Relaxed crystal structures

Sn2Sb2O5 (Cmce), relaxed in r2SCAN+rVV10:
{"group": "Cmce", "cell": {"a": 10.435, "b": 11.138, "c": 5.649}, "sites": [["Sn", "8e", 0.25, 0.1514, 0.25], ["Sb", "8f", 0, 0.1229, 0.7556], ["O", "4a", 0, 0, 0], ["O", "16g", 0.1362, 0.2158, 0.9173]]}

Sn2Sb2O5 (P21/c), relaxed in r2SCAN+rVV10:
{"group": "P2_1/a", "cell": {"a": 5.926, "b": 4.662, "c": 39.672, "beta": 87.84}, "sites": [["Sn", "4e", 0.8391, -0.0004, 0.0333], ["Sn", "4e", 0.5172, 0.0007, 0.0998], ["Sn", "4e", 0.1965, -0.0043, 0.1665], ["Sn", "4e", 0.8756, 0.0128, 0.2329], ["Sb", "4e", 0.5656, -0.0517, 0.3021], ["Sb", "4e", 0.286, 0.2437, 0.3714], ["Sb", "4e", 0.272, 0.7496, 0.4198], ["Sb", "4e", 0.2568, 0.2448, 0.4748], ["O", "4e", 0.0523, 0.2983, 0.0539], ["O", "4e", 0.6261, 0.7011, 0.0127], ["O", "4e", 0.7313, 0.2972, 0.1207], ["O", "4e", 0.3038, 0.7018, 0.0792], ["O", "4e", 0.4141, 0.289, 0.1874], ["O", "4e", -0.019, 0.7049, 0.1454], ["O", "4e", 0.0919, 0.3036, 0.2576], ["O", "4e", 0.6582, 0.704, 0.212], ["O", "4e", 0.7934, 0.2786, 0.3203], ["O", "4e", 0.3382, 0.7286, 0.2743]]}

Sn2Sb2O5 (C2221), relaxed in r2SCAN+rVV10:
{"group": "C222_1", "cell": {"a": 4.639, "b": 103.455, "c": 4.788}, "sites": [["Sn", "4b", 0, 0.1335, 0.25], ["Sn", "4b", 0, 0.1646, 0.25], ["Sn", "4b", 0, 0.1956, 0.25], ["Sn", "4b", 0, 0.2267, 0.25], ["Sn", "4b", 0, 0.2578, 0.25], ["Sn", "4b", 0, 0.2889, 0.25], ["Sn", "4b", 0, 0.3199, 0.25], ["Sn", "4b", 0, 0.3511, 0.25], ["Sb", "4b", 0, 0.1022, 0.25], ["Sb", "4b", 0, 0.3826, 0.25], ["Sb", "8c", 0.2464, 0.4254, 0.4421], ["Sb", "8c", 0.2465, 0.047, 0.0563], ["Sb", "8c", 0.2491, 0.0139, 0.9434], ["O", "8c", 0.1957, 0.3669, 0.0658], ["O", "8c", 0.1992, 0.1489, 0.0613], ["O", "8c", 0.1995, 0.18, 0.0608], ["O", "8c", 0.1994, 0.2111, 0.0608], ["O", "8c", 0.1994, 0.2422, 0.0608], ["O", "8c", 0.1994, 0.2733, 0.0608], ["O", "8c", 0.1994, 0.3045, 0.0608], ["O", "8c", 0.1994, 0.3356, 0.0609], ["O", "8c", 0.202, 0.1183, 0.0601], ["O", "8c", 0.2041, 0.3957, 0.0566]]}

Sn2Sb2O5 (P2/m), relaxed in r2SCAN+rVV10:
{"group": "P2/m", "cell": {"a": 6.741, "b": 3.18, "c": 52.067, "beta": 87.5}, "sites": [["Sn", "2m", 0.2392, 0, 0.032], ["Sn", "2n", 0.739, 0.5, 0.0327], ["Sn", "2m", 0.7171, 0, 0.0974], ["Sn", "2n", 0.2174, 0.5, 0.0965], ["Sn", "2m", 0.1957, 0, 0.1609], ["Sn", "2n", 0.6952, 0.5, 0.1624], ["Sn", "2m", 0.6733, 0, 0.2276], ["Sn", "2n", 0.1743, 0.5, 0.2249], ["Sb", "2m", 0.1529, 0, 0.2896], ["Sb", "2n", 0.6522, 0.5, 0.2932], ["Sb", "2m", 0.8234, 0, 0.3574], ["Sb", "2m", 0.2159, 0, 0.3778], ["Sb", "2m", 0.6281, 0, 0.4075], ["Sb", "2m", 1.0266, 0, 0.4298], ["Sb", "2m", 0.4021, 0, 0.4626], ["Sb", "2m", 0.8046, 0, 0.486], ["O", "2m", 0.5445, 0, 0.0325], ["O", "2m", 0.9335, 0, 0.0325], ["O", "2n", 0.2477, 0.5, 0.0069], ["O", "2n", 0.2306, 0.5, 0.0572], ["O", "2m", 0.0227, 0, 0.0971], ["O", "2m", 0.4116, 0, 0.0971], ["O", "2n", 0.7256, 0.5, 0.0722], ["O", "2n", 0.7084, 0.5, 0.1227], ["O", "2m", 0.5007, 0, 0.1623], ["O", "2m", 0.8897, 0, 0.1622], ["O", "2n", 0.2041, 0.5, 0.1361], ["O", "2n", 0.187, 0.5, 0.186], ["O", "2m", -0.0206, 0, 0.2261], ["O", "2m", 0.3683, 0, 0.226], ["O", "2n", 0.6821, 0.5, 0.2024], ["O", "2n", 0.6633, 0.5, 0.2534], ["O", "2m", 0.4439, 0, 0.2865], ["O", "2m", 0.8647, 0, 0.2857], ["O", "2n", 0.1631, 0.5, 0.2645], ["O", "2n", 0.1435, 0.5, 0.313]]}

Sn2Sb2O5 (P2/m), relaxed in r2SCAN+rVV10:
{"group": "P2/m", "cell": {"a": 6.684, "b": 3.18, "c": 13.532, "beta": 101.58}, "sites": [["Sn", "2m", 0.1872, 0, 0.3607], ["Sn", "2n", 0.3012, 0.5, 0.6143], ["Sb", "2m", 0.2047, 0, 0.0889], ["Sb", "2m", 0.3454, 0, 0.8669], ["O", "2m", 0.0807, 0, 0.2092], ["O", "2m", 0.278, 0, 0.5183], ["O", "2m", 0.3267, 0, 0.7156], ["O", "2n", 0.0028, 0.5, 0.381], ["O", "2n", 0.3848, 0.5, 0.3581]]}

Sn2Sb2O5 (Cmc21), relaxed in r2SCAN+rVV10:
{"group": "Cmc2_1", "cell": {"a": 3.203, "b": 146.979, "c": 4.683}, "sites": [["Sn", "4a", 0, 0.2581, 0.0014], ["Sn", "4a", 0, 0.7744, 0.5014], ["Sn", "4a", 0, 0.2907, 0.0014], ["Sn", "4a", 0, 0.807, 0.5013], ["Sn", "4a", 0, 0.3233, 0.0015], ["Sn", "4a", 0, 0.8396, 0.5011], ["Sn", "4a", 0, 0.3559, 0.0018], ["Sn", "4a", 0, 0.8722, 0.5], ["Sb", "4a", 0, 0.3889, -0.0023], ["Sb", "4a", 0, 0.9062, 0.4934], ["Sb", "4a", 0, 0.4224, 0.02], ["Sb", "4a", 0, 0.4357, 0.5634], ["Sb", "4a", 0, 0.4509, -0.028], ["Sb", "4a", 0, 0.4645, 0.5233], ["Sb", "4a", 0, 0.4792, -0.0384], ["Sb", "4a", 0, 0.4928, 0.4856], ["O", "4a", 0, 0.7644, 0.8033], ["O", "4a", 0, 0.7519, 0.1998], ["O", "4a", 0, 0.2683, 0.3026], ["O", "4a", 0, 0.2807, 0.6992], ["O", "4a", 0, 0.797, 0.8039], ["O", "4a", 0, 0.7846, 0.2006], ["O", "4a", 0, 0.3009, 0.3016], ["O", "4a", 0, 0.3133, 0.6984], ["O", "4a", 0, 0.8296, 0.8051], ["O", "4a", 0, 0.8172, 0.2017], ["O", "4a", 0, 0.3336, 0.3005], ["O", "4a", 0, 0.346, 0.6964], ["O", "4a", 0, 0.8625, 0.8095], ["O", "4a", 0, 0.8499, 0.2026], ["O", "4a", 0, 0.3662, 0.3024], ["O", "4a", 0, 0.3791, 0.69], ["O", "4a", 0, 0.8952, 0.806], ["O", "4a", 0, 0.8821, 0.1753], ["O", "4a", 0, 0.3971, 0.3337], ["O", "4a", 0, 0.4101, 0.7705]]}

Sn2Sb2O5 (P21/c), relaxed in r2SCAN+rVV10:
{"group": "P2_1/c", "cell": {"a": 40.404, "b": 4.675, "c": 5.808, "beta": 91.35}, "sites": [["Sn", "4e", 0.0329, 0.0003, 0.3512], ["Sn", "4e", 0.0986, 0.5009, 0.5532], ["Sn", "4e", 0.1644, 0.0029, 0.7559], ["Sn", "4e", 0.2298, 0.5124, 0.9541], ["Sb", "4e", 0.3, 0.0401, 0.1495], ["Sb", "4e", 0.3679, 0.6333, 0.2347], ["Sb", "4e", 0.4216, 0.2067, 0.2317], ["Sb", "4e", 0.4733, 0.6814, 0.243], ["O", "4e", 0.0126, 0.1984, 0.6332], ["O", "4e", 0.0531, 0.6985, 0.5691], ["O", "4e", 0.0784, 0.1979, 0.3356], ["O", "4e", 0.1189, 0.6971, 0.2706], ["O", "4e", 0.1441, 0.1974, 0.0386], ["O", "4e", 0.1841, 0.6985, 0.9729], ["O", "4e", 0.2106, 0.1928, 0.7413], ["O", "4e", 0.2511, 0.6864, 0.6705], ["O", "4e", 0.2761, 0.1832, 0.4452], ["O", "4e", 0.3303, 0.1352, 0.792]]}

Sn2Sb2O5 (C2221), relaxed in r2SCAN:
{"group": "C222_1", "cell": {"a": 4.662, "b": 103.808, "c": 4.813}, "sites": [["Sn", "4b", 0, 0.134, 0.25], ["Sn", "4b", 0, 0.1649, 0.25], ["Sn", "4b", 0, 0.1959, 0.25], ["Sn", "4b", 0, 0.2268, 0.25], ["Sn", "4b", 0, 0.2577, 0.25], ["Sn", "4b", 0, 0.2887, 0.25], ["Sn", "4b", 0, 0.3197, 0.25], ["Sn", "4b", 0, 0.3506, 0.25], ["Sb", "4b", 0, 0.1029, 0.25], ["Sb", "4b", 0, 0.382, 0.25], ["Sb", "8c", 0.2472, 0.4267, 0.4415], ["Sb", "8c", 0.2476, 0.0463, 0.0598], ["Sb", "8c", 0.7499, 0.0135, 0.941], ["O", "8c", 0.1949, 0.3663, 0.0654], ["O", "8c", 0.1983, 0.1494, 0.0608], ["O", "8c", 0.1986, 0.1803, 0.0602], ["O", "8c", 0.1986, 0.2113, 0.0601], ["O", "8c", 0.1985, 0.2423, 0.0601], ["O", "8c", 0.1985, 0.2732, 0.0601], ["O", "8c", 0.1985, 0.3042, 0.0602], ["O", "8c", 0.1986, 0.3352, 0.0603], ["O", "8c", 0.2015, 0.1188, 0.0599], ["O", "8c", 0.2047, 0.395, 0.0555]]}

Sn2Sb2O5 (P21/c), relaxed in r2SCAN:
{"group": "P2_1/c", "cell": {"a": 40.628, "b": 4.701, "c": 5.824, "beta": 91.14}, "sites": [["Sn", "4e", 0.0327, 0.0003, 0.3506], ["Sn", "4e", 0.0981, 0.5009, 0.5515], ["Sn", "4e", 0.1635, 0.003, 0.753], ["Sn", "4e", 0.2286, 0.5129, 0.9504], ["Sb", "4e", 0.2985, 0.0421, 0.1453], ["Sb", "4e", 0.3667, 0.6291, 0.2316], ["Sb", "4e", 0.4212, 0.2156, 0.2329], ["Sb", "4e", 0.4732, 0.6819, 0.2426], ["O", "4e", 0.0126, 0.1972, 0.6336], ["O", "4e", 0.0528, 0.6973, 0.5677], ["O", "4e", 0.0781, 0.1967, 0.3348], ["O", "4e", 0.1183, 0.696, 0.2681], ["O", "4e", 0.1435, 0.1964, 0.0366], ["O", "4e", 0.1832, 0.6979, 0.9696], ["O", "4e", 0.2096, 0.1922, 0.7378], ["O", "4e", 0.2498, 0.6863, 0.6669], ["O", "4e", 0.2747, 0.1831, 0.4408], ["O", "4e", 0.3288, 0.1335, 0.7846]]}

Sn2Sb2O5 (P21/c), relaxed in r2SCAN+rVV10:
{"group": "P2_1/c", "cell": {"a": 40.305, "b": 4.649, "c": 5.895, "beta": 93.39}, "sites": [["Sn", "4e", 0.0329, 0.0003, 0.1663], ["Sn", "4e", 0.0987, 0.501, 0.9994], ["Sn", "4e", 0.1646, 0.0033, 0.8317], ["Sn", "4e", 0.23, 0.5139, 0.6683], ["Sb", "4e", 0.3003, 0.0449, 0.5089], ["Sb", "4e", 0.367, 0.6706, 0.4485], ["Sb", "4e", 0.4215, 0.2232, 0.9625], ["Sb", "4e", 0.4733, 0.7078, 0.4885], ["O", "4e", 0.0126, 0.2002, 0.8751], ["O", "4e", 0.0533, 0.7005, 0.9575], ["O", "4e", 0.0786, 0.1995, 0.2077], ["O", "4e", 0.1192, 0.6993, 0.291], ["O", "4e", 0.1444, 0.1991, 0.5398], ["O", "4e", 0.1845, 0.7012, 0.6231], ["O", "4e", 0.2111, 0.1936, 0.8721], ["O", "4e", 0.2517, 0.6874, 0.9615], ["O", "4e", 0.2765, 0.1841, 0.2027], ["O", "4e", 0.3309, 0.1217, 0.8861]]}
